Relaxed structures: amorphous SiO2/HfO2 with an oxide layer of 50% Mo and 50% Pa

Each slab has the added oxide between SiO2 below and HfO2 above. Learned potentials melted, quenched and relaxed it. DFT then relaxed only its middle, for up to 12 steps.

A slab (Hf24Mo4O118Pa4Si24), relaxed in r2SCAN:
174
Lattice="10.5 0 0 0 10.5 0 0 0 30" pbc="T T F"
O 4.682 3.587 5.08
O 3.889 1.062 5.164
O 7.399 4.626 5.192
O 5.248 6.187 5.157
O 4.439 8.883 5.254
O 2.062 2.992 5.516
O 0.279 1.008 5.596
Si 5.783 4.693 5.575
Si 3.622 2.554 5.803
O 9.86 3.636 5.768
O 9.553 6.292 5.926
O 8.658 9.953 5.853
Si 5.192 7.603 5.952
Si 4.602 10.347 5.961
O 6.201 0.14 6.129
Si 0.587 2.57 6.088
Si 8.778 4.847 6.092
O 6.732 8.081 6.229
O 0.325 8.695 6.363
Si 10.162 10.208 6.394
Si 7.301 9.563 6.631
Si 10.303 7.266 7.017
O 5.727 4.439 7.167
O 4.367 7.405 7.322
O 3.867 2.398 7.422
O 4.069 10.345 7.506
O 8.222 4.952 7.639
O 1.017 6.368 7.633
O 0.714 2.523 7.704
O 10.142 0.188 7.948
O 7.586 9.566 8.234
Si 6.739 4.906 8.325
O 9.318 7.638 8.261
Si 4.22 1.172 8.448
Si 10.347 1.604 8.715
O 8.809 2.125 8.828
Si 4.479 6.776 8.795
O 3.198 5.795 9.041
O 5.968 6.137 9.008
O 5.606 0.966 9.246
Si 1.589 6.094 9.182
Si 8.569 8.695 9.246
O 6.726 3.684 9.396
O 3.119 1.659 9.562
O 4.564 8.103 9.695
O 0.678 4.948 9.946
Si 7.909 2.779 9.991
O 0.506 1.691 10.159
O 1.542 7.332 10.236
O 9.504 9.65 10.215
O 7.899 7.692 10.355
Si 5.933 0.845 10.847
O 8.843 3.809 10.78
O 3.277 10.119 10.878
O 7.347 1.608 10.998
Si 4.373 8.949 11.023
Si 3.28 1.209 11.099
Si 10.14 4.657 11.181
O 5.788 9.766 11.328
O 4.748 1.634 11.644
Si 0.541 1.917 11.747
O 9.532 6.05 11.767
Si 8.428 7.266 11.837
Si 1.924 7.74 11.783
Si 10.056 9.655 11.771
O 1.063 9.118 11.947
O 3.549 7.948 11.995
O 2.125 1.699 12.141
O 0.341 3.498 12.185
O 10.105 0.717 12.331
O 9.071 8.6 12.53
O 3.596 4.227 12.659
O 7.14 6.812 12.721
O 1.546 6.702 12.954
Pa 2.93 3.431 14.153
O 4.632 6.527 14.335
O 3.9 1.315 14.421
Mo 6.304 6.86 14.404
O 3.423 8.956 14.585
Pa 1.892 7.134 15.082
O 0.744 8.9 15.126
O 6.558 8.381 15.222
O 4.933 3.886 15.364
O 10.166 6.418 15.445
O 7.069 5.687 15.469
Mo 3.724 10.418 15.508
O 1.803 2.66 15.661
O 2.37 5.107 15.718
O 8.959 3.509 16.036
O 8.898 9.315 16.54
O 5.185 10.187 16.486
O 2.353 0.153 16.557
O 7.496 1.031 16.766
Mo 5.209 4.314 17.046
Pa 9.004 5.928 16.951
O 1.941 7.743 17.01
Pa 0.36 9.402 17.117
O 10.212 1.312 17.204
Mo 8.665 2.26 17.212
Hf 6.991 9.391 17.158
Hf 1.816 3.748 17.357
O 4.582 6.001 17.382
O 6.85 3.75 17.466
O 0.197 4.873 17.713
O 3.898 3.347 17.762
O 7.319 7.312 17.818
O 10.073 7.48 18.107
O 6.258 9.812 18.906
O 1.578 2.554 18.975
O 8.983 2.688 18.991
O 1.404 10.195 19.052
O 9.229 10.294 19.137
O 2.164 5.027 19.175
O 8.783 5.479 19.331
O 5.546 4.94 19.396
Hf 3.842 6.206 19.424
Hf 0.091 1.292 19.55
Hf 0.524 6.437 19.591
Hf 6.991 6.493 19.706
O 2.328 7.516 19.861
O 5.151 7.541 20.046
Hf 5.686 9.413 20.727
Hf 2.013 3.676 20.814
Hf 8.823 3.889 20.812
O 0.051 8.036 20.761
O 7.492 8.027 20.798
Hf 1.888 9.27 20.763
O 3.721 2.672 20.897
O 7.183 2.782 20.886
Hf 8.959 9.36 20.859
O 0.094 2.725 21.033
Hf 5.439 3.662 20.976
O 3.753 10.04 21.141
O 0.301 5.246 21.206
O 0.264 0.094 21.308
O 3.708 5.256 21.264
O 7.279 0.01 21.381
O 7.23 5.285 21.369
O 1.989 4.09 22.957
O 5.487 4.089 22.957
O 8.983 4.091 22.96
O 1.998 9.34 22.954
O 5.499 9.339 22.958
O 8.994 9.342 22.954
O 1.991 1.369 23.147
O 5.492 1.368 23.154
O 8.991 1.372 23.151
O 1.992 6.618 23.151
O 5.494 6.619 23.154
O 8.993 6.619 23.152
Hf 0.241 0.257 23.433
Hf 3.741 0.255 23.437
Hf 7.242 0.255 23.44
Hf 0.241 5.505 23.44
Hf 3.742 5.505 23.438
Hf 7.241 5.504 23.441
Hf 1.988 2.841 24.541
Hf 5.488 2.843 24.543
Hf 8.988 2.841 24.544
Hf 1.995 8.093 24.539
Hf 5.496 8.092 24.544
Hf 8.995 8.092 24.541
O 0.234 4.137 24.914
O 3.737 4.14 24.915
O 7.232 4.137 24.918
O 0.244 9.388 24.906
O 3.746 9.391 24.915
O 7.247 9.388 24.916
O 0.241 1.694 24.964
O 3.736 1.697 24.963
O 7.24 1.694 24.968
O 0.245 6.946 24.968
O 3.744 6.949 24.963
O 7.246 6.945 24.969

A slab (Hf24Mo4O118Pa4Si24), relaxed in r2SCAN:
174
Lattice="10.5 0 0 0 10.5 0 0 0 30" pbc="T T F"
O 6.951 3.549 5.05
O 6.337 0.711 5.119
O 4.456 2.57 5.42
O 8.089 6.135 5.375
O 9.718 8.455 5.432
Si 6.037 2.273 5.561
O 7.079 8.586 5.602
O 1.895 8.942 5.584
O 0.237 0.528 5.726
Si 7.242 4.876 6.022
Si 8.378 7.651 5.967
Si 0.393 9.435 6.026
Si 6.135 9.835 6.041
O 2.039 2.406 6.057
O 3.613 6.975 6.111
O 4.548 9.423 6.091
O 5.799 5.492 6.416
Si 3.227 8.515 6.439
O 9.952 2.892 6.548
Si 0.662 1.818 6.633
Si 3.451 2.865 6.676
O 3.433 4.455 6.958
Si 4.321 5.8 6.982
O 6.229 2.314 7.159
O 8.01 4.345 7.367
O 6.647 10.227 7.538
O 8.595 7.397 7.555
O 0.296 9.447 7.639
Si 8.977 3.139 7.83
O 2.76 8.645 8.013
O 3.767 2.085 8.093
Si 6.831 1.205 8.159
O 0.946 1.65 8.243
O 8.358 1.677 8.261
O 4.397 6.359 8.478
Si 1.286 8.733 8.7
O 0.512 7.299 8.877
Si 9.377 7.358 8.95
O 9.809 3.368 9.232
O 5.899 1.268 9.48
Si 4.326 1.705 9.577
Si 0.64 2.468 9.604
O 8.912 6.027 9.734
O 8.904 8.644 9.874
O 1.692 3.652 9.972
O 3.383 0.516 10.124
Si 4.316 6.312 10.063
O 1.372 9.471 10.107
O 5.532 5.32 10.507
O 2.776 5.975 10.5
O 4.31 2.893 10.699
O 4.707 7.754 10.7
O 0.774 1.338 10.774
Si 2.023 0.22 10.998
Si 1.768 4.833 11.076
Si 9.182 5.732 11.304
Si 8.498 8.582 11.43
O 0.228 5.233 11.518
O 6.927 8.886 11.653
O 7.907 4.838 11.81
Si 6.289 5.175 11.942
Si 5.593 8.02 12.029
O 9.04 7.191 12.057
O 2.736 1.649 12.238
O 2.583 4.309 12.391
O 2.27 9.821 12.387
O 9.264 9.766 12.351
Mo 3.86 2.924 12.561
O 6.161 6.639 12.648
O 5.422 4.163 12.821
O 5.355 1.611 12.899
O 4.62 8.702 13.105
Si 3.269 9.429 13.586
O 7.557 2.84 14.009
O 7.194 0.194 14.077
Si 6.415 1.637 14.062
Mo 8.94 10.107 14.109
O 3.558 2.879 14.48
O 3.863 0.11 14.552
O 9.647 1.084 14.593
O 7.538 8.298 14.666
O 2.367 8.576 14.679
O 8.56 5.246 15.141
O 9.958 8.992 15.065
Mo 7.352 3.958 15.487
O 1.54 0.881 15.649
O 5.924 1.934 15.604
O 5.896 4.746 15.759
Pa 3.75 1.534 16.01
O 0.191 3.908 16.322
Mo 7.078 8.237 16.336
O 5.425 7.921 16.416
Pa 1.293 9.051 16.393
Hf 9.832 5.637 16.729
O 0.694 6.998 16.662
Pa 0.356 1.977 16.899
O 7.541 9.94 16.874
O 8.06 3.393 17.067
O 2.539 2.901 17.181
O 8.139 6.911 17.173
O 3.013 10.151 17.246
O 10.351 10.419 17.357
O 9.468 5.191 18.726
O 9.485 1.864 18.781
O 4.151 1.563 18.894
O 1.604 8.54 18.905
Pa 8.252 10.343 18.927
O 1.545 1.558 19.015
O 6.946 1.663 18.998
O 1.647 5.113 19.027
O 4.127 5.113 18.953
O 6.852 8.478 18.963
O 9.385 8.512 18.999
O 6.933 5.121 19.107
O 4.093 8.512 19.095
Hf 2.944 3.375 19.189
Hf 8.095 3.417 19.237
Hf 3.006 10.307 19.296
Hf 2.996 6.798 19.4
Hf 8.139 6.842 19.355
Hf 5.537 1.586 20.493
Hf 0.274 1.681 20.543
Hf 0.303 5.113 20.504
Hf 5.498 5.054 20.533
Hf 0.312 8.601 20.49
Hf 5.536 8.578 20.537
O 9.687 10.429 20.583
O 4.395 3.309 20.702
O 9.608 3.443 20.674
O 9.66 6.8 20.755
O 4.44 10.355 20.768
O 1.681 3.331 20.928
O 4.39 6.785 20.859
O 1.685 10.295 20.947
O 6.959 10.31 20.876
O 6.917 3.325 20.962
O 1.691 6.88 20.965
O 6.915 6.874 20.999
O 0.542 1.593 22.63
O 5.791 1.593 22.637
O 0.542 5.093 22.631
O 5.792 5.093 22.637
O 0.543 8.592 22.632
O 5.793 8.592 22.637
O 3.07 1.588 22.832
O 8.318 1.588 22.832
O 3.07 5.088 22.831
O 8.319 5.089 22.832
O 3.071 8.588 22.829
O 8.32 8.587 22.833
Hf 1.957 3.338 23.115
Hf 7.206 3.338 23.121
Hf 1.957 6.838 23.115
Hf 7.206 6.838 23.121
Hf 1.958 10.338 23.116
Hf 7.207 10.337 23.121
Hf 4.543 1.587 24.222
Hf 9.795 1.587 24.216
Hf 4.542 5.087 24.221
Hf 9.794 5.088 24.217
Hf 4.542 8.586 24.22
Hf 9.795 8.586 24.219
O 0.589 3.339 24.587
O 3.397 3.339 24.643
O 5.838 3.34 24.595
O 8.649 3.338 24.643
O 0.59 6.84 24.589
O 3.397 6.838 24.642
O 5.838 6.841 24.595
O 8.649 6.837 24.645
O 0.589 10.341 24.589
O 3.398 10.337 24.643
O 5.838 10.34 24.593
O 8.65 10.337 24.644

A slab (Hf24Mo4O118Pa4Si24), relaxed in r2SCAN:
174
Lattice="10.5 0 0 0 10.5 0 0 0 30" pbc="T T F"
O 7.549 8.555 5.013
O 10.416 8.448 5.15
O 9.002 6.321 5.194
O 5.518 10.246 5.357
O 6.22 2.295 5.545
Si 8.935 7.883 5.554
O 3.552 1.296 5.654
O 8.865 1.651 5.738
O 2.024 6.709 5.807
O 2.268 9.375 5.766
O 0.997 1.225 5.883
Si 5.123 1.172 6.035
O 8.237 4.099 6.004
O 0.493 4.634 5.953
Si 1.264 8.144 6.053
Si 6.49 9.203 6.092
Si 9.44 5.14 6.223
Si 2.34 0.419 6.289
Si 7.66 2.62 6.256
Si 10.136 1.412 6.708
Si 1.809 5.321 6.673
O 5.609 8.139 6.947
O 3.163 4.462 6.975
O 7.305 10.165 7.14
O 8.773 8.165 7.162
O 9.89 0.076 7.586
O 0.75 8.021 7.603
O 5.156 1.197 7.673
O 10.246 2.674 7.736
O 9.471 5.821 7.7
O 2.434 0.303 7.898
O 7.465 2.416 7.861
Si 8.641 9.618 7.864
O 1.423 5.681 8.226
O 5.323 3.706 8.373
Si 4.047 4.688 8.367
O 4.529 6.225 8.379
Si 0.167 6.698 8.399
Si 5.025 7.752 8.423
Si 6.013 2.256 8.569
O 3.753 8.69 8.84
Si 2.843 9.982 9.217
Si 10.302 2.839 9.329
O 8.421 9.44 9.434
O 6.264 7.833 9.477
O 1.336 2.557 9.8
O 3.3 4.315 9.755
O 10.325 7.146 9.881
O 9.301 1.792 10.045
O 9.913 4.291 9.974
O 6.175 1.774 10.095
O 1.488 9.69 10.092
O 3.725 0.424 10.191
Si 7.327 8.672 10.362
Si 2.328 3.479 10.712
O 6.471 9.782 11.128
Si 6.378 0.859 11.43
Si 9.816 7.362 11.399
O 8.258 7.821 11.379
O 1.434 4.473 11.626
Si 10.312 4.476 11.562
Si 0.995 9.9 11.63
Si 3.551 0.932 11.713
Si 9.276 1.674 11.669
O 3.068 2.466 11.727
O 10.376 0.517 11.973
O 7.774 1.296 12.129
O 9.839 5.91 12.136
O 0.327 8.47 12.083
O 9.727 3.129 12.296
O 5.037 0.951 12.371
O 2.398 10.433 12.42
O 6.91 3.812 13.482
O 5.416 6.624 13.644
O 3.656 8.691 14.527
O 0.928 0.71 14.833
O 8.485 1.89 14.866
Mo 7.462 3.359 15.008
Mo 5.145 6.968 15.269
Pa 2.528 10.033 15.285
O 8.67 4.565 15.625
O 3.806 1.412 15.899
O 3.55 6.433 15.959
O 5.905 8.471 15.992
O 6.06 2.961 16.056
O 6.272 5.925 16.235
Pa 10.221 1.579 16.386
O 1.085 8.584 16.407
O 0.604 3.5 16.766
O 0.955 5.97 17.075
O 3.598 9.134 17.096
O 9.142 10.283 17.083
O 5.863 0.427 17.17
Mo 4.605 2.236 17.298
Hf 9.628 5.111 17.336
O 9.032 7.148 17.325
O 3.752 3.807 17.444
Hf 2.426 7.288 17.421
O 1.256 0.65 17.593
O 8.773 2.286 17.717
Mo 5.309 9.22 17.805
Hf 7.133 6.837 17.967
Hf 10.249 8.783 18
Hf 7.587 0.73 18.235
Hf 1.865 4.271 18.22
O 7.153 9.028 18.175
O 7.764 4.986 18.428
O 3.642 1.422 18.498
O 5.158 7.389 18.512
O 6.156 2.417 18.707
O 1.684 8.627 18.897
O 2.507 6.01 19.02
O 10.409 4.541 19.086
O 4.796 9.852 19.381
O 10.116 10.376 19.537
O 1.694 2.906 19.66
O 10.136 7.46 19.717
Pa 1.82 0.599 19.825
O 7.292 7.11 20.012
O 7.383 0.355 20.152
Pa 7.154 3.772 20.367
Hf 1.655 7.336 20.627
O 8.805 2.491 20.68
O 3.545 7.695 20.769
Hf 0.031 3.709 20.929
Hf 5.367 7.226 20.922
O 3.402 0.81 20.996
Hf 5.374 0.336 21.087
Hf 9.198 0.314 21.245
O 8.723 4.996 21.17
Hf 8.94 7.129 21.215
O 5.965 5.311 21.401
O 0.577 1.669 21.466
O 0.948 5.521 21.5
O 1.151 9.043 21.526
O 6.169 2.124 21.55
O 5.986 8.98 21.605
O 8.686 8.995 21.672
O 4.874 0.193 23.168
O 10.125 0.191 23.16
O 4.869 3.696 23.17
O 10.121 3.699 23.16
O 4.87 7.193 23.169
O 10.122 7.192 23.16
O 2.151 0.188 23.359
O 7.399 0.19 23.36
O 2.149 3.688 23.362
O 7.396 3.692 23.365
O 2.149 7.188 23.364
O 7.398 7.19 23.365
Hf 1.039 1.937 23.644
Hf 1.035 5.438 23.647
Hf 1.038 8.937 23.644
Hf 6.286 1.94 23.653
Hf 6.284 5.442 23.655
Hf 6.287 8.941 23.653
Hf 8.875 0.189 24.745
Hf 8.874 3.691 24.747
Hf 8.875 7.189 24.748
Hf 3.621 0.187 24.751
Hf 3.619 3.687 24.754
Hf 3.621 7.187 24.754
O 4.917 1.941 25.125
O 10.169 1.943 25.114
O 4.914 5.442 25.128
O 10.167 5.443 25.121
O 4.917 8.94 25.125
O 10.169 8.939 25.116
O 2.474 1.936 25.175
O 7.729 1.94 25.175
O 2.474 5.435 25.177
O 7.727 5.441 25.178
O 2.474 8.939 25.175
O 7.728 8.942 25.176

A slab (Hf24Mo4O118Pa4Si24), relaxed in r2SCAN:
174
Lattice="10.5 0 0 0 10.5 0 0 0 30" pbc="T T F"
O 6.747 2.186 5.146
O 5.884 4.93 5.06
O 7.482 9.965 5.212
O 4.007 6.961 5.345
O 6.456 7.503 5.358
O 4.28 2.982 5.509
O 2.395 1.121 5.628
O 2.08 8.963 5.552
Si 5.82 3.424 5.716
O 1.711 3.65 5.712
O 1.597 6.34 5.682
Si 5.43 6.338 5.787
Si 7.099 0.85 6.013
Si 2.645 7.499 6.034
Si 7.484 8.54 6.024
Si 2.865 2.581 6.149
O 9.919 5.189 6.131
O 8.898 7.745 6.071
Si 1.023 4.974 6.323
Si 1.762 10.338 6.383
O 0.201 0.15 6.712
O 5.765 0.5 6.912
O 8.332 1.097 7.032
Si 9.241 6.435 6.961
O 6.34 3.605 7.257
O 5.428 6.012 7.403
O 2.886 7.628 7.638
O 7.07 8.876 7.572
O 3.097 2.569 7.748
O 7.943 5.783 7.652
Si 9.657 0.679 7.843
O 2.472 10.2 7.827
O 1.308 4.886 7.925
Si 6.574 5.019 8.039
O 10.321 6.966 8.082
Si 6.027 9.979 8.163
O 10.076 2.051 8.637
Si 3.154 8.936 8.56
Si 2.426 3.848 8.664
O 4.735 9.194 8.691
O 9.495 10.12 8.992
O 3.618 4.729 9.296
O 6.674 0.252 9.416
O 6.718 4.633 9.595
Si 9.839 6.832 9.697
O 1.582 3.133 9.881
O 2.521 8.755 10.006
Si 0.139 2.504 10.075
O 8.264 6.585 10.107
O 10.154 8.212 10.384
O 0.384 5.895 10.535
Si 9.774 9.73 10.533
O 5.364 6.399 10.633
Si 6.921 5.834 10.698
Si 4.126 5.304 10.757
Si 6.972 0.213 11.006
O 0.685 10.339 11.127
O 8.391 9.95 11.3
O 9.83 2.441 11.365
Si 1.974 9.315 11.421
O 7.321 1.698 11.541
O 2.829 5.955 11.458
O 4.594 4.074 11.659
Si 1.345 6.415 11.774
O 5.779 9.979 11.797
O 7.237 5.542 12.236
O 1.466 7.985 12.192
O 4.478 1.649 12.35
O 3.133 9.969 12.275
Si 4.572 0.096 12.738
O 2.055 2.947 12.844
Mo 8.338 2.075 13.11
O 0.585 5.895 13.144
O 9.393 8.29 13.063
Mo 3.689 3.218 13.152
O 8.66 3.845 13.485
Si 7.553 5.03 13.744
O 9.494 1.131 13.973
O 6.967 1.875 14.108
O 3.68 4.788 14.077
Mo 9.963 7.076 14.056
O 4.87 10.331 14.288
O 8.464 6.166 14.524
O 6.355 4.637 14.657
O 4.271 2.446 14.779
O 0.139 7.851 15.456
Hf 4.69 4.306 15.828
Pa 5.586 0.868 16.088
O 7.54 0.645 16.264
O 6.012 8.842 16.431
O 4.816 6.208 16.729
Pa 9.767 1.157 16.775
O 2.95 4.012 16.761
O 5.388 2.784 16.994
O 1.067 1.997 17.064
O 8.697 2.728 17.384
O 1.575 6.482 17.417
O 7.439 6.557 17.436
O 1.696 9.632 17.35
O 9.344 9.592 17.45
Mo 5.92 7.462 17.451
Hf 0.476 8.176 17.525
O 4.047 0.556 17.774
Pa 2.96 2.647 18.266
O 4.417 7.936 18.681
O 4.248 4.505 18.929
Pa 2.868 6.1 18.981
Hf 2.905 9.801 19.045
O 9.623 1.02 19.067
O 9.579 7.737 19.091
O 7.054 0.899 19.197
O 1.682 4.244 19.178
O 9.443 4.551 19.226
O 6.878 8.137 19.167
O 6.934 4.465 19.314
O 1.703 8.091 19.314
O 1.978 1.029 19.375
Hf 8.274 2.803 19.402
Hf 8.373 9.762 19.359
Hf 8.258 6.131 19.591
O 4.477 2.452 20.258
O 4.458 9.813 20.469
Hf 5.449 4.331 20.612
Hf 5.72 0.947 20.732
O 4.423 6.252 20.701
Hf 5.534 8.006 20.731
Hf 0.462 1.033 20.773
Hf 0.345 4.395 20.755
Hf 0.32 7.922 20.826
O 9.674 9.693 20.833
O 9.613 2.686 20.919
O 1.67 6.171 21.062
O 9.634 6.216 21.101
O 6.931 6.341 21.148
O 6.883 2.701 21.177
O 1.679 9.735 21.187
O 6.959 9.665 21.19
O 1.586 2.722 21.288
O 0.507 0.973 22.843
O 5.758 0.971 22.845
O 5.754 4.46 22.847
O 0.505 7.959 22.842
O 5.756 7.961 22.84
O 0.503 4.461 22.853
O 3.032 0.964 23.033
O 8.282 0.967 23.041
O 3.028 4.46 23.047
O 8.279 4.464 23.05
O 3.028 7.957 23.031
O 8.279 7.965 23.038
Hf 1.912 2.711 23.332
Hf 7.164 2.715 23.334
Hf 1.911 6.208 23.332
Hf 7.164 6.213 23.329
Hf 1.916 9.711 23.32
Hf 7.166 9.715 23.328
Hf 4.498 0.96 24.424
Hf 9.751 0.965 24.427
Hf 4.499 4.458 24.429
Hf 9.747 4.463 24.436
Hf 4.496 7.958 24.419
Hf 9.748 7.964 24.425
O 0.54 2.71 24.806
O 5.788 2.712 24.804
O 0.538 6.215 24.803
O 5.787 6.212 24.796
O 0.539 9.715 24.787
O 3.349 9.709 24.845
O 5.787 9.712 24.791
O 3.348 2.706 24.858
O 8.6 2.713 24.863
O 3.349 6.213 24.855
O 8.598 6.219 24.857
O 8.6 9.714 24.856

A slab (Hf24Mo4O118Pa4Si24), relaxed in r2SCAN:
174
Lattice="10.5 0 0 0 10.5 0 0 0 30" pbc="T T F"
O 0.84 8.941 5.09
O 9.098 7.178 5.332
O 5.346 7.885 5.409
O 3.725 9.862 5.353
O 6.382 10.398 5.544
O 8.989 4.465 5.595
O 1.665 0.791 5.657
O 8.192 1.866 5.75
O 2.261 3.598 5.821
O 4.191 5.452 5.785
O 6.791 5.821 5.81
Si 2.143 9.735 5.794
Si 9.937 8.491 5.869
Si 5.168 9.394 5.977
O 8.937 9.77 5.959
Si 8.383 5.905 6.079
Si 5.375 6.476 6.208
Si 7.77 0.373 6.258
Si 1.586 2.216 6.419
Si 9.028 3.075 6.446
O 0.037 2.566 6.625
Si 2.922 4.879 6.613
O 1.899 6.135 6.852
O 2.336 8.826 7.155
O 10.449 7.977 7.324
Si 1.474 7.513 7.632
O 5.347 9.317 7.605
O 8.534 5.994 7.704
O 2.355 1.893 7.805
O 5.153 6.781 7.805
O 7.542 0.557 7.853
O 8.458 3.424 7.944
O 3.437 4.273 8.044
Si 5.214 8.133 8.72
Si 8.52 4.809 8.815
Si 2.932 2.97 8.859
O 1.387 7.123 9.192
Si 8.233 0.926 9.319
O 9.723 1.644 9.518
O 1.452 3.379 9.523
O 3.894 8.137 9.631
O 6.644 8.132 9.607
O 7.188 4.996 9.72
O 9.795 4.964 9.727
O 7.155 1.92 10.005
O 3.74 2.292 10.088
O 8.282 10.075 10.191
O 9.531 7.86 10.266
Si 0.419 2.414 10.352
Si 0.556 7.396 10.547
Si 7.985 8.525 10.539
O 3.452 10.319 10.873
O 1.384 1.291 10.995
Si 3.3 8.747 11.009
Si 2.996 1.317 11.206
Si 9.87 4.885 11.346
Si 6.875 5.006 11.309
O 1.723 8.291 11.362
Si 6.834 2.135 11.562
O 10.366 3.374 11.582
O 0.502 6.07 11.575
O 6.2 3.612 11.72
O 5.807 6.113 11.761
O 8.392 5.207 11.994
O 7.716 8.156 12.083
O 4.23 8.247 12.212
O 6.014 0.979 12.33
O 8.138 2.062 12.554
O 3.319 1.724 12.722
Si 4.807 6.841 12.823
O 9.976 9.891 12.772
O 3.436 6.05 13.149
O 9.992 7.098 13.739
Mo 7.21 1.047 13.924
Pa 1.602 6.935 13.922
O 5.681 7.247 14.12
O 1.286 0.963 14.168
Si 2.94 1.154 14.203
Pa 8.008 7.543 14.211
O 6.829 9.786 14.207
Mo 10.326 10.325 14.351
O 3.709 10.286 14.595
O 8.947 1.015 14.767
O 6.255 2.034 14.871
O 1.131 9.009 14.876
O 1.145 5.332 15.009
O 3.241 2.299 15.297
O 9.121 9.062 15.285
O 8.37 5.741 15.567
O 2.752 7.211 15.785
Pa 5.224 9.123 15.801
O 7.028 7.97 16.171
O 8.255 3.134 16.495
Hf 1.808 5.676 16.909
Hf 1.819 9.079 16.904
O 6.438 10.424 16.875
O 1.969 0.741 16.962
Mo 8.699 4.67 16.984
O 2.979 4.048 17.113
Mo 2.993 2.225 17.19
O 3.862 9.19 17.253
O 0.797 7.376 17.372
Hf 8.327 9.217 17.406
O 10.398 9.863 17.39
O 0.015 4.662 17.465
O 4.51 1.679 17.763
O 7.819 5.067 18.471
O 8.879 7.813 18.616
O 8.47 0.118 18.869
Hf 6.003 0.51 18.953
O 2.045 2.4 18.956
O 9.811 2.465 18.981
O 1.941 5.678 19.032
O 1.899 9.128 19.014
O 6.609 9.07 19.022
O 6.821 2.23 19.081
Pa 0.175 0.508 19.386
Hf 0.362 7.542 19.385
Hf 0.352 4.085 19.642
O 9.985 5.915 20.025
O 4.245 0.445 20.152
O 4.138 3.994 20.432
O 4.169 7.466 20.393
O 10.082 9.064 20.374
Hf 8.146 2.273 20.55
Hf 8.014 9.166 20.509
Hf 8.042 5.52 20.615
Hf 3.142 9.158 20.628
Hf 3.221 2.273 20.668
Hf 3.197 5.759 20.657
O 6.925 0.403 21.02
O 1.829 0.485 21.044
O 9.603 0.889 21.029
O 9.371 3.88 20.963
O 1.693 3.872 21.111
O 6.906 3.98 21.123
O 7.263 7.348 21.081
O 1.699 7.456 21.081
O 2.884 2.194 22.734
O 8.132 2.205 22.726
O 2.886 5.7 22.733
O 8.136 5.691 22.726
O 2.882 9.196 22.734
O 8.13 9.193 22.725
O 0.358 2.199 22.92
O 5.606 2.199 22.921
O 0.361 5.699 22.925
O 5.609 5.697 22.919
O 0.356 9.198 22.92
O 5.605 9.198 22.921
Hf 1.475 0.448 23.216
Hf 6.722 0.448 23.209
Hf 1.478 3.948 23.216
Hf 6.729 3.948 23.211
Hf 1.477 7.449 23.218
Hf 6.724 7.448 23.208
Hf 4.144 2.196 24.316
Hf 9.39 2.197 24.31
Hf 4.146 5.696 24.314
Hf 9.39 5.695 24.312
Hf 4.14 9.196 24.317
Hf 9.389 9.196 24.309
O 0.039 0.447 24.738
O 2.849 0.446 24.688
O 5.292 0.448 24.741
O 8.099 0.449 24.674
O 0.043 3.946 24.74
O 2.854 3.949 24.686
O 5.296 3.947 24.739
O 8.102 3.95 24.687
O 0.041 7.449 24.741
O 2.852 7.449 24.69
O 5.294 7.446 24.737
O 8.1 7.445 24.678
